Relaxed surfaces of Al13Ni12Cu2Ge2 (P-3m1)

Miller indices refer to the conventional cell with roughly a = 4.1 Å, c = 24.9 Å. A slab's termination, or an adsorbate's site, needn't be the most stable one. Unless it was free, the lattice is the bulk crystal's, which may come from another functional.

A (0001) slab with O added as an adsorbate (39 Al, 6 Cu, 6 Ge, 36 Ni and 1 O atoms), relaxed in r2SCAN with the first 45 atoms held:
88
Lattice="0 7.0512 0 -6.1065 3.5256 0 0 0 37.4257" pbc="T T F"
Ge -4.071 2.35 5.841
Ge 0 2.35 5.841
Ge -2.036 5.876 5.841
Cu -2.036 1.175 6.671
Cu -4.071 4.701 6.671
Cu 0 4.701 6.671
Al 0 0 7.521
Al -2.036 3.526 7.521
Al -4.071 7.051 7.521
Ni -4.071 2.35 8.422
Ni 0 2.35 8.422
Ni -2.036 5.876 8.422
Al -2.036 1.175 9.238
Al -4.071 4.701 9.238
Al 0 4.701 9.238
Ni 0 0 10.011
Ni -2.036 3.526 10.011
Ni -4.071 7.051 10.011
Al -4.071 2.35 10.879
Al 0 2.35 10.879
Al -2.036 5.876 10.879
Ni -2.036 1.175 11.703
Ni -4.071 4.701 11.703
Ni 0 4.701 11.703
Al 0 0 12.507
Al -2.036 3.526 12.507
Al -4.071 7.051 12.507
Ni -4.071 2.35 13.355
Ni 0 2.35 13.355
Ni -2.036 5.876 13.355
Al -2.036 1.175 14.164
Al -4.071 4.701 14.164
Al 0 4.701 14.164
Ni 0 0 14.983
Ni -2.036 3.526 14.983
Ni -4.071 7.051 14.983
Al -4.071 2.35 15.826
Al 0 2.35 15.826
Al -2.036 5.876 15.826
Ni -2.036 1.175 16.629
Ni -4.071 4.701 16.629
Ni 0 4.701 16.629
Al 0 0 17.463
Al -2.036 3.526 17.463
Al -4.071 7.051 17.463
Ni -6.106 5.877 18.291
Ni -2.033 5.874 18.309
Ni -4.075 9.402 18.299
Al -2.033 1.176 19.102
Al -4.074 4.701 19.106
Al -6.105 8.226 19.108
Ni -2.041 3.534 19.94
Ni -4.062 7.055 19.946
Ni -0.005 7.045 19.956
Al 0 2.356 20.747
Al -4.068 2.35 20.764
Al -2.038 5.871 20.785
Ni -2.023 1.171 21.568
Ni -4.091 4.693 21.585
Ni -6.095 8.234 21.589
Al -2.039 3.531 22.413
Al -4.058 7.045 22.425
Al -0.005 7.043 22.456
Ni -0.001 2.361 23.177
Ni -4.065 9.387 23.221
Ni -2.03 5.859 23.283
Al -2.022 1.173 24.046
Al -4.094 4.694 24.062
Al -6.099 8.226 24.078
Ni -2.053 3.541 24.88
Ni -4.039 7.063 24.909
Ni -0.029 7.017 25.016
Al -6.103 5.889 25.606
Al -4.069 9.393 25.686
Al -2.032 5.856 25.769
Ni -2.029 1.232 26.493
Ni -4.149 4.662 26.512
Ni -6.05 8.224 26.59
Al -2.027 3.521 27.316
Al -3.949 6.982 27.385
Al -0.032 6.975 27.567
Cu -6.031 5.876 28.017
Cu -4.026 9.272 28.23
Cu -2.035 5.581 28.513
Ge -4.086 4.612 29.093
O -0.957 7.071 29.137
Ge -5.984 7.954 29.192
Ge -1.901 1.615 29.373

A (0001) slab with O added as an adsorbate (39 Al, 6 Cu, 6 Ge, 36 Ni and 1 O atoms), relaxed in r2SCAN with the first 45 atoms held:
88
Lattice="0 7.0512 0 -6.1065 3.5256 0 0 0 37.4257" pbc="T T F"
Ge -4.071 2.35 5.841
Ge 0 2.35 5.841
Ge -2.036 5.876 5.841
Cu -2.036 1.175 6.671
Cu -4.071 4.701 6.671
Cu 0 4.701 6.671
Al 0 0 7.521
Al -2.036 3.526 7.521
Al -4.071 7.051 7.521
Ni -4.071 2.35 8.422
Ni 0 2.35 8.422
Ni -2.036 5.876 8.422
Al -2.036 1.175 9.238
Al -4.071 4.701 9.238
Al 0 4.701 9.238
Ni 0 0 10.011
Ni -2.036 3.526 10.011
Ni -4.071 7.051 10.011
Al -4.071 2.35 10.879
Al 0 2.35 10.879
Al -2.036 5.876 10.879
Ni -2.036 1.175 11.703
Ni -4.071 4.701 11.703
Ni 0 4.701 11.703
Al 0 0 12.507
Al -2.036 3.526 12.507
Al -4.071 7.051 12.507
Ni -4.071 2.35 13.355
Ni 0 2.35 13.355
Ni -2.036 5.876 13.355
Al -2.036 1.175 14.164
Al -4.071 4.701 14.164
Al 0 4.701 14.164
Ni 0 0 14.983
Ni -2.036 3.526 14.983
Ni -4.071 7.051 14.983
Al -4.071 2.35 15.826
Al 0 2.35 15.826
Al -2.036 5.876 15.826
Ni -2.036 1.175 16.629
Ni -4.071 4.701 16.629
Ni 0 4.701 16.629
Al 0 0 17.463
Al -2.036 3.526 17.463
Al -4.071 7.051 17.463
Ni 0 2.35 18.307
Ni -4.071 2.353 18.297
Ni -2.036 5.878 18.297
Al -4.071 4.7 19.106
Al 0 4.703 19.105
Al -2.035 8.225 19.106
Ni -2.034 3.523 19.944
Ni -4.072 7.049 19.944
Ni 0 0.005 19.956
Al 0 2.354 20.776
Al -2.038 5.872 20.761
Al -4.068 9.398 20.761
Ni -4.077 4.689 21.58
Ni 0 4.716 21.585
Ni -2.029 8.214 21.58
Al -2.029 3.524 22.419
Al -4.077 7.05 22.419
Al 0 0.002 22.455
Ni -4.056 2.354 23.213
Ni -2.051 5.879 23.213
Ni 0 2.348 23.255
Al -2.029 1.171 24.072
Al -4.078 4.697 24.072
Al 0 4.718 24.06
Ni -2.041 3.52 24.886
Ni -4.065 7.045 24.886
Ni 0 0.024 25.003
Al 0 2.349 25.717
Al -2.041 5.871 25.669
Al -4.066 9.396 25.669
Ni 0 4.725 26.499
Ni -4.04 4.667 26.587
Ni -2.067 8.192 26.587
Al -2.011 3.515 27.34
Al -4.096 7.041 27.34
Al 0 0.012 27.509
Cu -4.005 2.348 28.165
Cu -2.101 5.873 28.165
Cu 0 2.572 28.268
Ge 0 4.78 29.107
O 0 0.838 29.164
Ge -4.008 4.602 29.248
Ge -2.098 8.127 29.248

A (0001) slab (39 Al, 6 Cu, 6 Ge and 36 Ni atoms), relaxed in r2SCAN with the first 45 atoms held:
87
Lattice="0 7.0512 0 -6.1065 3.5256 0 0 0 37.4257" pbc="T T F"
Ge -4.071 2.35 5.841
Ge 0 2.35 5.841
Ge -2.036 5.876 5.841
Cu -2.036 1.175 6.671
Cu -4.071 4.701 6.671
Cu 0 4.701 6.671
Al 0 0 7.521
Al -2.036 3.526 7.521
Al -4.071 7.051 7.521
Ni -4.071 2.35 8.422
Ni 0 2.35 8.422
Ni -2.036 5.876 8.422
Al -2.036 1.175 9.238
Al -4.071 4.701 9.238
Al 0 4.701 9.238
Ni 0 0 10.011
Ni -2.036 3.526 10.011
Ni -4.071 7.051 10.011
Al -4.071 2.35 10.879
Al 0 2.35 10.879
Al -2.036 5.876 10.879
Ni -2.036 1.175 11.703
Ni -4.071 4.701 11.703
Ni 0 4.701 11.703
Al 0 0 12.507
Al -2.036 3.526 12.507
Al -4.071 7.051 12.507
Ni -4.071 2.35 13.355
Ni 0 2.35 13.355
Ni -2.036 5.876 13.355
Al -2.036 1.175 14.164
Al -4.071 4.701 14.164
Al 0 4.701 14.164
Ni 0 0 14.983
Ni -2.036 3.526 14.983
Ni -4.071 7.051 14.983
Al -4.071 2.35 15.826
Al 0 2.35 15.826
Al -2.036 5.876 15.826
Ni -2.036 1.175 16.629
Ni -4.071 4.701 16.629
Ni 0 4.701 16.629
Al 0 0 17.463
Al -2.036 3.526 17.463
Al -4.071 7.051 17.463
Ni -4.071 2.351 18.302
Ni 0 2.351 18.302
Ni -2.035 5.876 18.302
Al -2.035 1.176 19.106
Al -4.07 4.701 19.106
Al -6.106 8.227 19.106
Ni -6.105 3.526 19.948
Ni -2.034 3.526 19.948
Ni -4.07 7.052 19.948
Al -4.07 2.351 20.768
Al -6.105 5.876 20.768
Al -2.034 5.876 20.768
Ni -2.034 1.176 21.578
Ni -4.07 4.701 21.578
Ni -6.105 8.227 21.578
Al -6.104 3.526 22.432
Al -2.034 3.526 22.432
Al -4.069 7.052 22.432
Ni -4.069 2.351 23.234
Ni -6.105 5.876 23.233
Ni -2.033 5.877 23.235
Al -2.033 1.176 24.063
Al -4.068 4.702 24.062
Al -6.104 8.227 24.062
Ni -6.103 3.527 24.921
Ni -2.033 3.526 24.921
Ni -4.068 7.053 24.921
Al -4.068 2.351 25.701
Al -6.104 5.877 25.7
Al -2.033 5.877 25.7
Ni -2.032 1.177 26.516
Ni -4.068 4.702 26.513
Ni -6.103 8.227 26.514
Al -6.103 3.527 27.417
Al -2.033 3.527 27.416
Al -4.068 7.052 27.416
Cu -4.068 2.351 28.26
Cu -6.104 5.877 28.259
Cu -2.033 5.876 28.259
Ge -2.032 1.176 29.085
Ge -4.068 4.702 29.085
Ge -6.104 8.227 29.085

A (0001) slab with OH added as an adsorbate (39 Al, 6 Cu, 6 Ge, 1 H, 36 Ni and 1 O atoms), relaxed in r2SCAN with the first 45 atoms held:
89
Lattice="0 7.0512 0 -6.1065 3.5256 0 0 0 37.4257" pbc="T T F"
Ge -4.071 2.35 5.841
Ge 0 2.35 5.841
Ge -2.036 5.876 5.841
Cu -2.036 1.175 6.671
Cu -4.071 4.701 6.671
Cu 0 4.701 6.671
Al 0 0 7.521
Al -2.036 3.526 7.521
Al -4.071 7.051 7.521
Ni -4.071 2.35 8.422
Ni 0 2.35 8.422
Ni -2.036 5.876 8.422
Al -2.036 1.175 9.238
Al -4.071 4.701 9.238
Al 0 4.701 9.238
Ni 0 0 10.011
Ni -2.036 3.526 10.011
Ni -4.071 7.051 10.011
Al -4.071 2.35 10.879
Al 0 2.35 10.879
Al -2.036 5.876 10.879
Ni -2.036 1.175 11.703
Ni -4.071 4.701 11.703
Ni 0 4.701 11.703
Al 0 0 12.507
Al -2.036 3.526 12.507
Al -4.071 7.051 12.507
Ni -4.071 2.35 13.355
Ni 0 2.35 13.355
Ni -2.036 5.876 13.355
Al -2.036 1.175 14.164
Al -4.071 4.701 14.164
Al 0 4.701 14.164
Ni 0 0 14.983
Ni -2.036 3.526 14.983
Ni -4.071 7.051 14.983
Al -4.071 2.35 15.826
Al 0 2.35 15.826
Al -2.036 5.876 15.826
Ni -2.036 1.175 16.629
Ni -4.071 4.701 16.629
Ni 0 4.701 16.629
Al 0 0 17.463
Al -2.036 3.526 17.463
Al -4.071 7.051 17.463
Ni -0.002 2.351 18.298
Ni -2.034 5.877 18.298
Ni -4.071 9.399 18.298
Al -4.071 4.7 19.103
Al 0 4.7 19.109
Al -2.035 8.225 19.109
Ni -2.036 3.524 19.947
Ni -4.071 7.05 19.947
Ni -6.106 10.575 19.947
Al -0.001 2.349 20.764
Al -2.035 5.874 20.764
Al -4.071 9.398 20.765
Ni -4.071 4.698 21.57
Ni -0.001 4.698 21.59
Ni -2.035 8.224 21.59
Al -2.036 3.521 22.433
Al -4.071 7.048 22.431
Al 0 7.047 22.433
Ni -6.103 5.87 23.225
Ni -2.039 5.87 23.225
Ni -4.071 9.399 23.23
Al -4.071 4.696 24.045
Al -0.001 4.696 24.071
Al -2.034 8.221 24.071
Ni -6.097 3.523 24.928
Ni -2.045 3.523 24.928
Ni -4.071 7.042 24.923
Al -0.008 2.348 25.679
Al -2.026 5.874 25.68
Al -4.071 9.389 25.686
Ni -4.07 4.71 26.471
Ni -6.101 8.217 26.542
Ni -2.04 8.216 26.542
Al -2.014 3.499 27.417
Al -0.02 7.024 27.418
Al -4.07 7.058 27.417
Cu -6.105 5.86 28.221
Cu -2.036 5.86 28.222
Cu -4.07 9.37 28.24
Ge -4.071 4.638 28.956
Ge -0.011 4.683 29.11
Ge -2.022 8.21 29.11
O -4.071 4.661 30.746
H -4.044 5.572 31.063
